Relaxed structures: P42/mnm IrO2(110) on P-3m1 PtSe2(0001)

4 cells of IrO2(110) on 7 of PtSe2(0001), with [001] along [1-100]; the film is strained by +3.3% and +2.3% in the plane and −0.9% along its normal. The learned potential PET-MAD placed the film on the substrate, for up to three pairs of terminations. DFT then relaxed up to 6 Å on each side of the interface, with the rest of the substrate held and the rest of the film rigid, and the same atoms of each slab alone.

The interface (32 Ir, 64 O, 21 Pt and 42 Se atoms), relaxed in r2SCAN+rVV10:
159
Lattice="0 6.461 0 -13.056 -3.2305 0 0 0 40.32" pbc="T T F"
Se -11.186 -2.155 6.925
Se -13.051 1.076 6.925
Se -9.32 1.076 6.925
Se -5.59 1.076 6.925
Se -1.86 1.076 6.925
Se -7.455 4.306 6.925
Se -3.725 4.306 6.925
Pt -11.186 -0.001 8.23
Pt -7.455 -0.001 8.23
Pt -3.725 -0.001 8.23
Pt -13.051 3.23 8.23
Pt -9.32 3.23 8.23
Pt -5.59 3.23 8.23
Pt -1.86 3.23 8.23
Se -13.053 -1.078 9.516
Se -9.323 -1.078 9.516
Se -5.593 -1.078 9.516
Se -11.188 2.153 9.516
Se -7.458 2.153 9.516
Se -3.728 2.153 9.516
Se -1.863 5.383 9.516
Se -11.191 -2.154 12.216
Se -9.326 1.077 12.216
Se -5.595 1.077 12.216
Se -1.865 1.077 12.216
Se -7.461 4.307 12.216
Se -3.73 4.307 12.216
Se 0 4.307 12.216
Pt -11.191 0 13.519
Pt -7.461 0 13.519
Pt -3.73 0 13.519
Pt 0 0 13.519
Pt -9.326 3.231 13.519
Pt -5.595 3.231 13.519
Pt -1.865 3.231 13.519
Se -9.326 -1.077 14.822
Se -5.595 -1.077 14.822
Se -11.191 2.154 14.822
Se -7.461 2.154 14.822
Se -3.73 2.154 14.822
Se 0 2.154 14.822
Se -1.865 5.384 14.822
Se -11.228 -2.106 17.383
Se -9.326 1.089 17.413
Se -7.425 4.36 17.38
Se -5.567 1.105 17.503
Se -1.814 1.117 17.531
Se -3.782 4.347 17.528
Se -0.023 4.333 17.501
Pt -9.325 3.243 18.613
Pt -11.162 0.022 18.749
Pt -7.49 0.025 18.749
Pt -12.992 3.232 18.801
Pt -5.658 3.233 18.799
Pt -3.686 0.035 18.859
Pt -1.905 3.266 18.854
Se -13.012 -1.086 19.933
Se -5.639 -1.085 19.926
Se -11.041 2.164 20.022
Se -7.61 2.166 20.024
Se -9.323 -1.129 20.129
Se -3.57 2.119 20.267
Se -2.014 5.349 20.264
O -12.424 -1.269 21.67
O -6.191 -1.266 21.667
O -12.659 1.924 21.687
O -5.967 1.925 21.686
Ir -9.311 -1.251 22.689
Ir -2.826 1.974 22.709
Ir -2.739 5.205 22.709
Ir -12.58 -2.917 22.847
O -4.039 0.331 22.754
O -10.562 0.371 22.777
O -8.058 0.37 22.776
O -1.525 0.371 22.777
Ir -9.309 1.973 22.804
Ir -6.041 3.545 22.846
O -10.566 3.566 22.759
O -8.055 3.566 22.76
O -4.04 3.602 22.776
O -1.525 3.56 22.752
Ir -12.569 0.362 22.862
Ir -6.051 0.364 22.862
O -12.568 -1.28 24.014
O -6.052 -1.28 24.013
O -12.595 1.958 24.032
O -6.027 1.96 24.032
O -9.31 -1.279 24.695
O -9.312 1.957 24.731
O -2.74 1.952 24.709
O -2.824 5.183 24.708
Ir -12.577 -1.278 25.934
Ir -6.044 -1.278 25.933
O -11.332 0.337 25.927
Ir -9.311 0.331 25.905
O -7.289 0.337 25.926
O -4.8 0.34 25.931
Ir -2.781 0.337 25.902
O -0.764 0.336 25.933
Ir -12.576 1.955 25.947
Ir -6.046 1.955 25.947
O -11.332 3.57 25.93
Ir -9.31 3.576 25.906
O -7.289 3.57 25.929
O -4.801 3.567 25.934
Ir -2.784 3.568 25.902
O -0.765 3.57 25.93
O -9.31 -1.277 27.103
O -9.31 1.953 27.103
O -2.782 1.953 27.103
O -2.782 5.184 27.103
O -12.576 -1.276 27.864
O -6.048 -1.276 27.864
O -12.576 1.954 27.864
O -6.048 1.954 27.864
Ir -12.577 -2.892 29.06
Ir -9.313 -1.274 29.063
Ir -12.577 0.338 29.06
O -10.56 0.339 29.067
O -8.066 0.34 29.064
Ir -6.049 0.338 29.06
O -4.032 0.339 29.067
O -1.539 0.34 29.064
Ir -9.313 1.957 29.063
Ir -2.785 1.956 29.063
O -10.56 3.57 29.067
O -8.066 3.571 29.064
Ir -6.049 3.569 29.06
O -4.032 3.57 29.067
O -1.539 3.571 29.064
Ir -2.785 5.187 29.063
O -12.584 -1.277 30.237
O -6.056 -1.277 30.237
O -12.584 1.954 30.237
O -6.056 1.954 30.237
O -9.313 -1.273 31
O -9.313 1.957 31
O -2.785 1.957 31
O -2.785 5.188 31
Ir -12.581 -1.272 32.144
Ir -6.053 -1.272 32.144
Ir -12.581 1.958 32.144
Ir -6.053 1.958 32.144
Ir -9.314 0.342 32.236
Ir -2.786 0.342 32.236
Ir -9.314 3.573 32.236
Ir -2.786 3.573 32.236
O -11.343 0.342 32.273
O -7.289 0.341 32.279
O -4.815 0.342 32.273
O -0.761 0.341 32.279
O -11.343 3.573 32.273
O -7.289 3.571 32.279
O -4.815 3.573 32.273
O -0.761 3.571 32.279
O -9.323 -1.272 33.354
O -9.323 1.958 33.354
O -2.796 1.958 33.354
O -2.796 5.189 33.354

The strained slab of P42/mnm IrO2(110) alone (32 Ir and 64 O atoms), relaxed in r2SCAN+rVV10:
96
Lattice="0 6.461 0 -13.056 -3.2305 0 0 0 25.6" pbc="T T F"
O -12.572 -1.259 6.953
O -6.044 -1.26 6.953
O -12.573 1.971 6.954
O -6.045 1.97 6.953
Ir -12.572 -2.874 8.091
Ir -12.572 0.356 8.091
O -10.549 0.356 8.07
O -8.066 0.356 8.069
Ir -6.044 0.355 8.091
O -4.021 0.356 8.07
O -1.538 0.356 8.07
O -10.549 3.587 8.07
O -8.066 3.586 8.069
Ir -6.044 3.586 8.09
O -4.021 3.587 8.07
O -1.538 3.586 8.069
Ir -9.307 -1.259 8.168
Ir -9.307 1.971 8.168
Ir -2.779 1.971 8.168
Ir -2.779 5.202 8.168
O -12.571 -1.259 9.296
O -6.043 -1.26 9.296
O -12.571 1.971 9.295
O -6.043 1.97 9.296
O -9.308 -1.26 10.064
O -9.308 1.97 10.064
O -2.78 1.97 10.064
O -2.78 5.201 10.064
Ir -12.571 -1.26 11.23
Ir -6.043 -1.26 11.23
O -11.328 0.355 11.231
Ir -9.307 0.355 11.239
O -7.286 0.355 11.23
O -4.8 0.355 11.231
Ir -2.779 0.355 11.239
O -0.758 0.356 11.23
Ir -12.571 1.971 11.23
Ir -6.043 1.97 11.23
O -11.328 3.585 11.231
Ir -9.307 3.585 11.239
O -7.285 3.586 11.23
O -4.8 3.585 11.231
Ir -2.779 3.585 11.239
O -0.758 3.586 11.23
O -9.306 -1.261 12.419
O -9.306 1.97 12.419
O -2.778 1.97 12.419
O -2.778 5.2 12.419
O -12.572 -1.26 13.181
O -6.044 -1.26 13.181
O -12.572 1.971 13.181
O -6.044 1.971 13.181
Ir -12.573 -2.876 14.376
Ir -9.309 -1.257 14.38
Ir -12.573 0.355 14.376
O -10.556 0.356 14.383
O -8.062 0.357 14.381
Ir -6.045 0.355 14.376
O -4.027 0.356 14.383
O -1.534 0.357 14.381
Ir -9.309 1.973 14.38
Ir -2.781 1.973 14.38
O -10.556 3.586 14.383
O -8.062 3.588 14.381
Ir -6.045 3.585 14.376
O -4.027 3.586 14.383
O -1.534 3.588 14.381
Ir -2.781 5.204 14.38
O -12.579 -1.26 15.553
O -6.051 -1.26 15.553
O -12.579 1.97 15.553
O -6.051 1.97 15.553
O -9.308 -1.257 16.317
O -9.308 1.974 16.317
O -2.78 1.974 16.317
O -2.78 5.205 16.317
Ir -12.576 -1.255 17.46
Ir -6.048 -1.255 17.46
Ir -12.576 1.975 17.46
Ir -6.048 1.975 17.46
O -11.338 0.359 17.589
Ir -9.31 0.359 17.553
O -7.285 0.358 17.596
O -4.81 0.359 17.589
Ir -2.782 0.359 17.553
O -0.757 0.358 17.596
O -11.338 3.59 17.589
Ir -9.31 3.59 17.553
O -7.285 3.588 17.596
O -4.81 3.59 17.589
Ir -2.782 3.59 17.553
O -0.757 3.588 17.596
O -9.319 -1.256 18.671
O -9.319 1.975 18.671
O -2.791 1.975 18.671
O -2.791 5.205 18.671
